Relaxed structures from a DFT study of Ir on Si's site in Si (Fd-3m)

They can include metastable forms and reference structures, such as a clean host or a free molecule. Learned potentials proposed many of the starting structures, and made any amorphous part.

A periodic cell (IrSi255, charge -1, net moment 2 μB), relaxed in HSE06:
256
Lattice="-10.8781 10.8781 10.8781 10.8781 -10.8781 10.8781 10.8781 10.8781 -10.8781" pbc="T T T"
Si 9.518 9.519 -9.52
Si 10.876 8.158 -8.158
Si 8.159 10.882 -8.161
Si 9.517 6.8 -6.799
Si 5.437 5.439 -5.437
Si 10.878 5.439 -5.439
Si 8.157 8.168 -5.447
Si 5.438 10.88 -5.439
Si 4.083 4.075 -4.073
Si 9.518 4.083 -4.078
Si 14.957 4.08 -4.08
Si 6.799 6.811 -4.091
Si 12.239 6.801 -4.08
Si 4.079 9.519 -4.078
Si 9.519 9.522 -4.081
Si 6.799 12.24 -4.079
Si 4.078 14.958 -4.08
Si 5.44 2.719 -2.706
Si 10.868 2.72 -2.709
Si 16.315 2.719 -2.719
Si 2.72 5.437 -2.718
Si 13.598 5.439 -2.72
Si 8.157 5.456 -2.735
Si 5.439 8.158 -2.72
Si 10.878 8.161 -2.72
Si 2.727 10.879 -2.71
Si 8.158 10.879 -2.719
Si 5.44 13.6 -2.718
Si 2.719 16.318 -2.719
Si 14.953 1.359 -1.36
Si 1.36 4.077 -1.358
Si 6.812 4.094 -1.374
Si 12.236 4.083 -1.36
Si 17.675 4.074 -1.354
Si 4.082 6.796 -1.357
Si 9.521 6.8 -1.363
Si 1.361 9.517 -1.356
Si 6.799 9.517 -1.359
Si 4.085 12.239 -1.353
Si 1.358 14.957 -1.358
Si 9.493 1.381 -1.334
Si 0.002 0 -0.001
Si 5.395 0.042 0.04
Si 10.857 0.008 0.007
Si 2.724 2.715 -0.008
Si 13.592 2.718 0.001
Si 8.126 2.76 0.033
Si 0.001 5.437 0.001
Si 5.443 5.431 -0.008
Si 16.316 5.438 0.002
Si 10.894 5.456 0.001
Si 2.721 8.156 0.001
Si 8.158 8.155 0
Si 0 10.878 0.001
Si 5.441 10.877 0.004
Si 2.72 13.599 0.002
Si 2.702 19.022 0.001
Ir 6.861 1.302 1.298
Si 9.532 4.094 1.346
Si 14.953 -1.36 1.359
Si 9.487 -1.327 1.381
Si 1.366 1.357 1.358
Si 12.229 1.362 1.362
Si 17.675 1.359 1.359
Si 4.12 4.036 1.353
Si -1.358 4.078 1.362
Si 14.954 4.078 1.36
Si 1.372 6.785 1.362
Si 6.8 6.791 1.358
Si 12.249 6.811 1.359
Si -1.356 9.514 1.362
Si 4.08 9.515 1.362
Si 9.517 9.517 1.359
Si 1.36 12.237 1.362
Si 6.799 12.239 1.359
Si 4.08 14.961 1.36
Si 1.347 17.666 1.359
Si 5.536 2.613 2.621
Si 5.439 -2.705 2.719
Si 10.863 -2.705 2.72
Si 16.315 -2.718 2.719
Si 2.723 -0.008 2.717
Si 13.592 0.001 2.719
Si 0.005 2.717 2.717
Si 10.865 2.719 2.719
Si 16.315 2.721 2.721
Si -2.718 5.44 2.722
Si 2.745 5.413 2.707
Si 8.166 5.431 2.715
Si 13.596 5.439 2.721
Si 0.007 8.151 2.72
Si 5.441 8.152 2.717
Si 10.878 8.158 2.72
Si -2.718 10.876 2.722
Si 2.719 10.876 2.722
Si 8.155 10.877 2.717
Si -0.001 13.597 2.722
Si 5.438 13.599 2.72
Si -2.722 16.316 2.721
Si 2.719 16.32 2.721
Si 8.119 0.042 2.763
Si 4.116 1.351 4.043
Si 6.806 4.035 4.037
Si 4.083 -4.072 4.075
Si 9.517 -4.077 4.083
Si 14.957 -4.08 4.08
Si 1.359 -1.358 4.078
Si 6.811 -1.372 4.096
Si 12.236 -1.359 4.083
Si 17.675 -1.354 4.074
Si 9.532 1.347 4.097
Si -1.358 1.362 4.079
Si 14.954 1.36 4.079
Si -4.08 4.082 4.082
Si 1.372 4.074 4.074
Si 12.232 4.075 4.075
Si -1.358 6.799 4.083
Si 4.084 6.785 4.074
Si 9.515 6.796 4.076
Si -4.079 9.518 4.084
Si 1.36 9.515 4.083
Si 6.796 9.515 4.078
Si -1.36 12.237 4.083
Si 4.078 12.238 4.081
Si 9.511 12.239 4.074
Si -4.08 14.957 4.082
Si 1.36 14.959 4.079
Si 5.438 -5.437 5.439
Si 10.877 -5.439 5.439
Si 2.72 -2.718 5.438
Si 13.597 -2.72 5.439
Si 0.001 0.001 5.438
Si 5.442 -0.008 5.435
Si -2.719 2.722 5.44
Si 2.742 2.707 5.417
Si 8.166 2.715 5.434
Si 13.596 2.721 5.439
Si -5.438 5.444 5.444
Si 0.008 5.435 5.435
Si 5.451 5.413 5.413
Si 10.876 5.437 5.438
Si 2.723 8.149 5.435
Si -2.718 8.161 5.446
Si 8.157 8.156 5.437
Si -5.438 10.879 5.444
Si -0.002 10.876 5.445
Si 5.437 10.876 5.439
Si 10.868 10.879 5.431
Si -2.721 13.596 5.444
Si 2.716 13.597 5.442
Si 8.157 -2.734 5.456
Si 10.894 0.001 5.457
Si 9.517 -6.799 6.8
Si 6.799 -4.09 6.812
Si 12.239 -4.081 6.801
Si 4.081 -1.358 6.799
Si 9.521 -1.363 6.801
Si 1.37 1.362 6.788
Si 6.8 1.357 6.793
Si 12.249 1.359 6.812
Si -1.358 4.084 6.799
Si 4.084 4.074 6.786
Si 9.516 4.077 6.798
Si -4.083 6.808 6.808
Si 1.358 6.8 6.8
Si 6.796 6.785 6.786
Si 12.236 6.798 6.798
Si -1.369 9.527 6.812
Si 4.075 9.515 6.798
Si 9.514 9.517 6.797
Si -4.082 12.24 6.807
Si 1.354 12.24 6.805
Si 6.797 12.237 6.799
Si 10.877 -8.159 8.157
Si 8.157 -5.447 8.168
Si 5.439 -2.721 8.16
Si 10.879 -2.721 8.162
Si 2.72 0.001 8.157
Si 8.159 0 8.156
Si 0.006 2.72 8.152
Si 5.441 2.717 8.153
Si 10.879 2.72 8.16
Si -2.718 5.446 8.161
Si 2.723 5.435 8.15
Si 8.157 5.437 8.157
Si -5.44 8.174 8.173
Si -0.004 8.162 8.162
Si 5.438 8.151 8.151
Si 10.874 8.158 8.158
Si -2.727 10.887 8.179
Si 2.713 10.876 8.16
Si 8.157 10.878 8.158
Si 9.518 -9.52 9.519
Si 4.079 -4.078 9.52
Si 9.519 -4.081 9.522
Si 1.361 -1.357 9.518
Si 6.8 -1.359 9.518
Si -1.357 1.362 9.515
Si 4.079 1.362 9.517
Si 9.518 1.358 9.518
Si -4.079 4.084 9.519
Si 1.359 4.084 9.516
Si 6.796 4.078 9.516
Si -6.803 6.801 9.519
Si -1.369 6.814 9.527
Si 4.075 6.799 9.516
Si 9.514 6.797 9.517
Si 1.346 9.527 9.527
Si 6.796 9.514 9.514
Si 12.235 9.515 9.515
Si -6.817 12.226 9.504
Si -4.101 9.552 9.55
Si 8.159 -8.161 10.881
Si 2.727 -2.71 10.879
Si 8.158 -2.72 10.879
Si -0.001 0.001 10.878
Si 5.441 0.003 10.877
Si -2.718 2.722 10.876
Si 2.718 2.722 10.877
Si 8.155 2.717 10.877
Si -5.438 5.445 10.879
Si -0.003 5.446 10.876
Si 5.436 5.44 10.877
Si 10.868 5.431 10.879
Si -2.728 8.182 10.887
Si 2.713 8.161 10.876
Si 8.157 8.159 10.878
Si 5.436 10.876 10.876
Si 6.799 -4.079 12.24
Si 4.084 -1.354 12.239
Si 1.359 1.361 12.238
Si 6.799 1.359 12.24
Si -1.36 4.084 12.237
Si 4.076 4.082 12.239
Si 9.512 4.074 12.239
Si -4.082 6.809 12.24
Si 1.351 6.808 12.241
Si 6.797 6.799 12.238
Si -6.816 9.506 12.226
Si 5.44 -2.718 13.6
Si 2.719 0.002 13.599
Si -0.002 2.722 13.597
Si 5.437 2.72 13.599
Si -2.721 5.445 13.596
Si 2.714 5.444 13.597
Si 4.078 -4.08 14.958
Si 1.358 -1.359 14.957
Si 4.079 1.36 14.961
Si -4.08 4.083 14.957
Si 1.36 4.08 14.958
Si 2.719 -2.719 16.318
Si -2.722 2.721 16.316
Si 2.719 2.721 16.319
Si 4.075 -1.359 17.679
Si 1.346 1.359 17.665
Si 2.701 0.001 19.021

A periodic cell (IrSi255, charge -1), relaxed in HSE06:
256
Lattice="-10.8781 10.8781 10.8781 10.8781 -10.8781 10.8781 10.8781 10.8781 -10.8781" pbc="T T T"
Si 12.222 9.51 -6.791
Si 8.157 8.182 -5.462
Si 5.435 5.441 -5.437
Si 13.593 8.154 -5.434
Si 10.872 10.881 -5.435
Si 4.087 4.072 -4.066
Si 9.525 4.087 -4.089
Si 6.798 6.832 -4.113
Si 12.236 6.797 -4.077
Si 9.513 9.524 -4.08
Si 6.795 12.239 -4.079
Si 8.165 5.487 -2.768
Si 5.453 2.722 -2.697
Si 16.316 2.714 -2.716
Si 2.721 5.436 -2.716
Si 13.605 5.441 -2.721
Si 5.435 8.156 -2.721
Si 10.879 8.167 -2.721
Si 8.153 10.878 -2.717
Si 5.435 13.599 -2.72
Si 2.722 16.323 -2.717
Si 1.366 4.073 -1.354
Si 6.827 4.137 -1.418
Si 12.245 4.086 -1.367
Si 17.676 4.074 -1.354
Si 4.088 6.785 -1.352
Si 9.525 6.808 -1.367
Si 1.36 9.514 -1.36
Si 6.795 9.515 -1.359
Si 4.071 12.236 -1.366
Si 9.514 12.237 -1.356
Si 4.14 1.351 -1.29
Si 8.273 2.85 -0.135
Si 0.005 0.001 0.002
Si 10.849 0.016 0
Si 2.73 2.716 0.004
Si 13.592 2.719 0
Si 0.005 5.436 0
Si 5.453 5.415 -0.002
Si 16.316 5.435 0.006
Si 10.918 5.48 -0.006
Si 2.723 8.151 -0.003
Si 8.158 8.155 0
Si 0 10.875 -0.001
Si 5.434 10.876 -0.003
Si 10.874 10.878 0.006
Si 2.718 13.596 -0.001
Si 2.713 19.03 0.009
Si 5.498 0.055 0.2
Ir 6.944 1.493 1.23
Si 9.561 4.125 1.326
Si 4.065 -1.375 1.38
Si 14.95 -1.359 1.36
Si 20.396 -1.358 1.356
Si 9.445 -1.302 1.371
Si 1.368 1.354 1.365
Si 12.224 1.363 1.357
Si 17.673 1.363 1.356
Si 4.14 4.008 1.369
Si -1.358 4.079 1.362
Si 14.952 4.078 1.364
Si 1.381 6.776 1.362
Si 6.801 6.787 1.357
Si 12.265 6.827 1.359
Si -1.353 9.51 1.362
Si 4.079 9.512 1.36
Si 9.517 9.515 1.364
Si 1.359 12.235 1.359
Si 6.802 12.235 1.356
Si 4.08 14.956 1.356
Si 1.352 17.67 1.359
Si 5.421 -2.735 2.739
Si 10.839 -2.684 2.71
Si 16.311 -2.718 2.718
Si 2.707 -0.018 2.738
Si 7.951 0.042 2.679
Si 13.587 0.004 2.716
Si 19.036 0.009 2.711
Si 5.495 2.518 2.669
Si 0.005 2.718 2.719
Si 10.849 2.719 2.704
Si 16.314 2.722 2.724
Si -2.719 5.439 2.723
Si 2.757 5.4 2.709
Si 8.159 5.415 2.705
Si 13.592 5.44 2.723
Si 0.013 8.144 2.719
Si 5.442 8.149 2.716
Si 10.879 8.155 2.723
Si -2.718 10.873 2.722
Si 2.72 10.873 2.719
Si 8.161 10.876 2.725
Si -0.004 13.592 2.72
Si 5.447 13.597 2.712
Si 2.715 16.31 2.717
Si -0.007 19.033 2.717
Si 9.446 1.349 4.023
Si 6.79 4.011 4.023
Si 9.513 -4.072 4.079
Si 14.95 -4.078 4.08
Si 6.778 -1.387 4.108
Si 12.222 -1.355 4.074
Si 17.672 -1.345 4.064
Si 4.063 1.34 4.099
Si -1.361 1.363 4.078
Si 14.95 1.36 4.079
Si -4.082 4.086 4.087
Si 1.369 4.074 4.078
Si 12.22 4.07 4.07
Si -1.359 6.799 4.084
Si 4.084 6.784 4.074
Si 9.51 6.785 4.071
Si 14.955 6.799 4.085
Si -4.08 9.518 4.086
Si 1.36 9.512 4.081
Si 6.798 9.512 4.08
Si -1.361 12.234 4.083
Si 4.092 12.234 4.066
Si -4.083 14.957 4.083
Si 1.359 14.953 4.074
Si -1.365 17.678 4.074
Si 4.07 17.66 4.088
Si 10.876 -5.435 5.437
Si 13.587 -2.716 5.435
Si 10.839 0.009 5.404
Si 16.312 0.001 5.438
Si -2.721 2.721 5.441
Si 2.711 2.712 5.449
Si 8.154 2.716 5.432
Si 13.588 2.723 5.435
Si 0.005 5.436 5.437
Si 5.449 5.402 5.404
Si 10.874 5.436 5.437
Si 2.723 8.148 5.435
Si -2.717 8.162 5.446
Si 8.161 8.151 5.436
Si -5.436 10.882 5.448
Si 0.001 10.874 5.442
Si 5.439 10.873 5.439
Si -2.72 13.598 5.442
Si 2.739 13.596 5.419
Si 0.001 16.319 5.43
Si 5.441 16.31 5.444
Si 8.152 -2.735 5.455
Si 5.42 -0.02 5.456
Si -5.439 5.451 5.453
Si 9.52 -6.8 6.8
Si 6.799 -4.092 6.811
Si 12.238 -4.081 6.801
Si 4.07 -1.369 6.817
Si 9.513 -1.359 6.793
Si 14.951 -1.361 6.798
Si 1.351 1.361 6.808
Si 6.793 1.354 6.793
Si 12.215 1.358 6.779
Si -1.36 4.081 6.799
Si 4.08 4.075 6.791
Si 9.512 4.074 6.794
Si 14.952 4.08 6.798
Si -4.082 6.819 6.821
Si 1.357 6.8 6.801
Si 6.797 6.777 6.779
Si 12.236 6.797 6.798
Si -6.794 9.524 6.814
Si -1.368 9.527 6.812
Si 4.077 9.513 6.799
Si 9.519 9.514 6.799
Si -4.077 12.241 6.81
Si 1.388 12.238 6.769
Si 6.799 12.234 6.8
Si 4.084 14.952 6.799
Si 13.582 0.001 8.146
Si 5.439 8.144 8.147
Si 0.041 13.604 8.116
Si 10.883 -8.159 8.162
Si 8.159 -5.448 8.168
Si 5.441 -2.725 8.167
Si 10.876 -2.718 8.155
Si 2.714 0.002 8.167
Si 8.157 0.001 8.156
Si -0.007 2.72 8.165
Si 5.44 2.718 8.156
Si 10.875 2.72 8.155
Si -2.72 5.443 8.161
Si 2.721 5.437 8.154
Si 8.159 5.437 8.155
Si -5.429 8.194 8.196
Si -0.004 8.161 8.162
Si 10.883 8.161 8.162
Si -8.122 10.889 8.197
Si -2.719 10.893 8.182
Si 2.714 10.875 8.158
Si 8.16 10.875 8.159
Si 9.52 -9.52 9.519
Si 4.083 -4.08 9.524
Si 9.52 -4.081 9.52
Si 1.359 -1.355 9.524
Si 6.802 -1.359 9.52
Si 4.08 1.363 9.52
Si 9.518 1.358 9.517
Si -4.082 4.081 9.518
Si 1.359 4.082 9.519
Si 6.796 4.08 9.517
Si 12.237 4.079 9.516
Si -6.797 6.807 9.523
Si -1.366 6.804 9.524
Si 4.073 6.8 9.518
Si 9.518 6.799 9.517
Si -9.509 9.52 9.524
Si 1.342 9.528 9.527
Si 6.796 9.511 9.512
Si 4.074 12.234 9.52
Si -1.314 12.271 9.469
Si -4.087 9.576 9.587
Si 8.16 -8.16 10.879
Si 2.738 -2.7 10.88
Si 8.16 -2.722 10.88
Si 5.446 0.008 10.879
Si -2.721 2.721 10.879
Si 2.717 2.721 10.88
Si 8.158 2.72 10.877
Si -5.438 5.443 10.88
Si -0.003 5.443 10.878
Si 5.435 5.44 10.877
Si 10.872 5.434 10.878
Si -2.724 8.167 10.882
Si 2.71 8.163 10.875
Si 8.157 8.158 10.877
Si 5.436 10.874 10.876
Si 6.799 -4.08 12.242
Si 4.092 -1.347 12.242
Si 1.359 1.36 12.242
Si 6.802 1.363 12.241
Si -1.36 4.081 12.24
Si 4.071 4.086 12.24
Si 9.514 4.076 12.239
Si -4.085 6.805 12.244
Si 1.336 6.82 12.24
Si 6.795 6.799 12.237
Si 5.439 -2.719 13.603
Si 2.72 0.001 13.603
Si -0.001 2.721 13.601
Si 5.434 2.722 13.6
Si -2.722 5.443 13.597
Si 8.153 5.437 13.598
Si 2.704 5.452 13.597
Si 1.36 -1.361 14.964
Si -1.353 1.357 14.966
Si 4.079 1.36 14.964
Si -4.076 4.078 14.957
Si 1.359 4.08 14.962
Si 2.723 -2.716 16.328
Si 0.012 0.001 16.332
Si -2.719 2.718 16.32
Si 2.723 2.723 16.324
Si 1.381 1.358 17.7

A periodic cell (IrSi255, charge +1), relaxed in DD-r2SCAN (8.5% exact exchange):
256
Lattice="-10.8755 10.8755 10.8755 10.8755 -10.8755 10.8755 10.8755 10.8755 -10.8755" pbc="T T T"
Si 9.515 9.516 -9.515
Si 8.156 10.876 -8.156
Si 6.796 9.517 -6.797
Si 12.232 9.515 -6.797
Si 6.797 14.952 -6.796
Si 8.153 8.155 -5.439
Si 13.593 8.156 -5.439
Si 5.439 10.875 -5.435
Si 10.874 10.875 -5.439
Si 5.44 16.308 -5.434
Si 9.514 4.078 -4.078
Si 14.954 4.082 -4.074
Si 6.796 6.796 -4.078
Si 12.233 6.797 -4.08
Si 4.077 9.517 -4.078
Si 9.514 9.516 -4.08
Si 6.8 12.236 -4.074
Si 4.078 14.952 -4.077
Si 5.434 2.716 -2.718
Si 16.311 2.72 -2.716
Si 8.154 5.436 -2.72
Si 13.589 5.442 -2.714
Si 5.435 8.155 -2.72
Si 10.871 8.153 -2.723
Si 2.718 10.876 -2.718
Si 8.16 10.871 -2.714
Si 5.438 13.593 -2.716
Si 2.722 16.318 -2.723
Si 4.077 1.359 -1.355
Si 14.953 1.359 -1.359
Si 1.358 4.079 -1.357
Si 6.796 4.078 -1.36
Si 12.233 4.076 -1.36
Si 4.078 6.793 -1.363
Si 9.514 6.797 -1.36
Si 1.359 9.516 -1.359
Si 6.794 9.516 -1.36
Si 12.233 9.515 -1.369
Si 4.076 12.235 -1.359
Si -0.002 0.001 0.002
Si 5.437 -0.001 0.002
Si 16.315 0.001 -0.002
Si 2.717 2.72 0.002
Si 8.153 2.717 -0.001
Si 13.593 2.717 0
Si -0.002 5.44 0.002
Si 5.435 5.436 -0.001
Si 10.871 5.433 -0.003
Si 16.309 5.438 0.003
Si 2.717 8.154 -0.002
Si 8.15 8.153 -0.003
Si 13.573 8.161 0.005
Si 0.001 10.876 0
Si 5.435 10.875 0
Si 10.879 10.856 0.005
Si 2.719 13.597 -0.002
Si 8.155 13.592 0.003
Si 0 16.315 -0.001
Si 4.079 -1.361 1.36
Si 9.515 -1.359 1.36
Si 14.954 -1.359 1.358
Si 1.357 1.361 1.36
Si 6.796 1.359 1.361
Si 12.232 1.359 1.358
Si 17.672 1.359 1.36
Si 4.077 4.079 1.361
Si 9.514 4.076 1.359
Si 14.953 4.075 1.36
Si 1.359 6.797 1.36
Si 6.794 6.797 1.359
Si 12.233 6.787 1.359
Si -1.357 9.516 1.36
Si 4.077 9.515 1.358
Si 9.505 9.515 1.359
Si 1.359 12.236 1.358
Si 6.792 12.235 1.36
Si -1.358 14.955 1.359
Si 4.076 14.954 1.36
Si 1.358 17.673 1.361
Si 5.439 -2.721 2.72
Si 10.874 -2.717 2.72
Si 16.313 -2.717 2.719
Si 2.718 0 2.719
Si 8.156 0 2.719
Si 13.593 0 2.719
Si -0.004 2.722 2.72
Si 5.439 2.722 2.718
Si 10.874 2.717 2.719
Si 16.313 2.717 2.72
Si -2.724 5.442 2.724
Si 2.718 5.438 2.719
Si 8.16 5.442 2.715
Si 13.593 5.432 2.719
Si 0.001 8.156 2.72
Si 5.435 8.156 2.719
Si 10.879 8.161 2.699
Si -2.714 10.876 2.719
Si 2.718 10.876 2.719
Si 8.15 10.876 2.719
Si 0.001 13.595 2.719
Si 5.435 13.595 2.72
Si 2.718 16.313 2.719
Si -0.004 19.029 2.718
Si 4.077 -4.078 4.078
Si 9.514 -4.076 4.079
Si 14.953 -4.075 4.079
Si 6.796 -1.359 4.078
Si 12.232 -1.359 4.08
Si -1.361 1.359 4.078
Si 4.079 1.361 4.078
Si 9.515 1.359 4.079
Si 14.954 1.359 4.08
Si 1.358 4.079 4.078
Si 6.8 4.082 4.08
Si 12.234 4.075 4.079
Si -1.358 6.797 4.079
Si 4.076 6.797 4.079
Si 9.52 6.802 4.084
Si 14.953 6.787 4.079
Si -4.069 9.516 4.079
Si 1.359 9.515 4.08
Si 6.792 9.516 4.079
Si -1.357 12.235 4.079
Si 4.077 12.236 4.08
Si 9.505 12.236 4.079
Si -4.084 14.949 4.084
Si 1.359 14.954 4.079
Si 6.794 14.955 4.079
Si -1.364 17.669 4.08
Si 5.435 -5.436 5.439
Si 10.871 -5.433 5.442
Si 16.309 -5.438 5.435
Si 8.153 -2.717 5.439
Si 13.593 -2.717 5.439
Si 5.437 0.001 5.436
Si 10.872 0.001 5.441
Si -2.718 2.717 5.439
Si 2.718 2.72 5.436
Si 8.158 2.72 5.437
Si 13.594 2.717 5.439
Si 0 5.436 5.439
Si 5.438 5.44 5.437
Si 10.877 5.438 5.435
Si -2.715 8.153 5.442
Si 2.719 8.154 5.441
Si 8.155 8.159 5.436
Si 0.001 10.875 5.439
Si 5.435 10.876 5.439
Si -2.72 13.592 5.435
Si 2.717 13.597 5.441
Si 8.15 13.598 5.442
Si -0.002 16.311 5.437
Si 9.514 -6.797 6.798
Si 6.796 -4.078 6.798
Si 12.233 -4.076 6.798
Si 4.077 -1.359 6.794
Si 9.511 -1.36 6.801
Si 1.358 1.359 6.794
Si 6.797 1.36 6.795
Si 12.234 1.359 6.798
Si -1.36 4.078 6.798
Si 4.078 4.079 6.795
Si 9.515 4.079 6.797
Si -4.079 6.797 6.798
Si 1.357 6.794 6.801
Si 6.797 6.797 6.798
Si 12.229 6.802 6.793
Si -6.798 9.515 6.808
Si -1.358 9.516 6.798
Si 4.076 9.516 6.798
Si 9.52 9.511 6.793
Si -4.084 12.24 6.793
Si 1.359 12.235 6.798
Si 6.794 12.235 6.798
Si -6.793 14.949 6.793
Si 10.871 -8.153 8.162
Si 8.154 -5.436 8.158
Si 13.589 -5.442 8.153
Si 5.434 -2.716 8.157
Si 10.873 -2.717 8.159
Si 2.718 0 8.151
Si 8.151 0.005 8.162
Si 0.002 2.716 8.157
Si 5.44 2.723 8.152
Si 10.876 2.72 8.155
Si -2.719 5.436 8.158
Si 2.722 5.433 8.162
Si 8.157 5.439 8.156
Si -5.435 8.153 8.162
Si 0 8.155 8.159
Si 5.438 8.158 8.155
Si 10.877 8.159 8.157
Si -8.158 10.876 8.163
Si -2.724 10.871 8.152
Si 2.718 10.876 8.157
Si 8.16 10.88 8.153
Si -0.002 13.593 8.155
Si 9.514 -9.516 9.519
Si 6.796 -6.796 9.517
Si 4.082 -4.073 9.521
Si 9.514 -4.078 9.517
Si 6.791 -1.364 9.521
Si -1.356 1.365 9.521
Si 4.078 1.36 9.506
Si 9.517 1.36 9.516
Si -4.079 4.078 9.517
Si 1.353 4.074 9.521
Si 6.797 4.079 9.516
Si 12.233 4.082 9.513
Si -6.798 6.796 9.519
Si -1.36 6.796 9.517
Si 4.078 6.799 9.516
Si 9.515 6.797 9.516
Si -9.517 9.516 9.52
Si -4.079 9.516 9.519
Si 1.358 9.517 9.516
Si 6.8 9.515 9.513
Si -1.364 12.236 9.513
Si 8.153 -8.155 10.877
Si 8.156 -2.716 10.879
Si 5.432 0.02 10.88
Si 2.738 2.715 10.88
Si 8.16 2.723 10.872
Si -5.437 5.436 10.877
Si 0.002 5.438 10.879
Si 5.44 5.443 10.872
Si -8.157 8.156 10.878
Si -2.718 8.155 10.877
Si 2.718 8.158 10.875
Si 8.158 8.158 10.875
Si -0.004 10.875 10.873
Si 9.511 -6.793 12.234
Si 6.791 -4.073 12.23
Si 6.806 1.36 12.235
Si -1.356 4.073 12.23
Si 4.078 4.088 12.235
Si -4.076 6.793 12.234
Si 1.358 6.801 12.236
Si 6.797 6.799 12.235
Si 4.058 -1.341 12.254
Si 1.377 1.341 12.254
Si 5.432 -2.714 13.615
Ir 2.718 0 13.595
Si 0.003 2.715 13.615
Si 5.432 2.715 13.575
Si -2.715 5.433 13.599
Si 2.718 5.443 13.595
Si 8.151 5.433 13.59
Si 1.377 -1.341 14.936
Si 4.059 1.341 14.936
Si 1.358 4.088 14.955
Si 2.738 -2.715 16.309
Si 0.003 0.02 16.309
Si 5.432 -0.02 16.309
Si 2.698 2.715 16.309
Si 1.358 1.36 17.683
